Relaxed point defects in Tl2LaCl5 (Pnma)

Each is one defect in a periodic cell, named by the atoms that it adds and removes. Nearby atoms may have rearranged, and its site needn't be the most stable one. Unless it was free, the lattice is the bulk crystal's, which may come from another functional.

One Cl vacancy (Cl39La8Tl16, net moment 1 μB), relaxed in r2SCAN+rVV10:
63
Lattice="0 8.9597 -7.99 0 8.9597 7.99 12.6128 17.9194 0" pbc="T T T"
Cl 3.927 15.634 -6.999
Cl 0.953 8.583 -5.383
Cl 9.947 20.159 -5.272
Cl 10.197 24.694 -4.963
La 0.064 11.2 -4.62
Tl 4.155 17.784 -4.486
Cl 6.362 20.159 -4.49
Tl 4.329 13.355 -4.442
Cl 6.25 15.64 -3.452
Tl 8.463 17.966 -3.53
Tl 8.463 22.353 -3.53
La 12.516 24.67 -3.404
Cl 2.374 11.2 -3.025
Cl 2.672 15.621 -2.742
Cl 11.684 22.018 -2.634
Cl 11.625 27.292 -2.638
Cl 11.625 30.946 -2.638
Cl 5.385 18.306 -1.418
Cl 5.385 22.013 -1.418
Cl 5.38 9.382 -1.342
Cl 5.38 13.017 -1.342
Cl 8.951 15.643 -1.285
Cl 8.951 24.675 -1.285
Cl 8.735 20.159 -1.028
Cl 8.695 29.119 -0.924
La 6.209 15.675 -0.613
La 6.209 24.644 -0.613
Cl 12.566 24.654 -0.561
Cl 12.566 33.584 -0.561
Tl 2.139 4.409 -0.499
Tl 2.144 9.046 -0.475
Tl 2.144 13.353 -0.475
Tl 2.139 17.99 -0.499
Cl 0.061 2.24 0.529
Cl 0.053 11.2 0.535
Tl 10.488 17.809 0.462
La 6.435 20.159 0.524
Tl 10.488 22.51 0.462
Tl 10.478 26.779 0.492
Tl 10.478 31.459 0.492
La 6.411 11.2 0.689
Cl 3.927 15.725 0.991
Cl 3.647 11.2 1.307
Cl 3.708 20.159 1.256
Cl 7.232 13.858 1.409
Cl 7.229 17.562 1.391
Cl 7.229 22.756 1.391
Cl 7.232 26.46 1.409
Cl 0.953 4.857 2.607
Cl 0.932 8.55 2.603
Cl 0.932 13.849 2.603
Cl 9.907 20.159 2.65
Cl 10.197 24.584 3.027
La 0.1 11.2 3.373
Tl 4.155 13.575 3.504
Tl 4.329 18.004 3.548
Cl 6.25 15.719 4.538
Tl 8.246 18.183 4.452
Tl 8.246 22.136 4.452
La 12.516 24.608 4.586
Cl 2.397 11.2 4.953
Cl 2.672 15.738 5.248
Cl 11.684 27.26 5.356
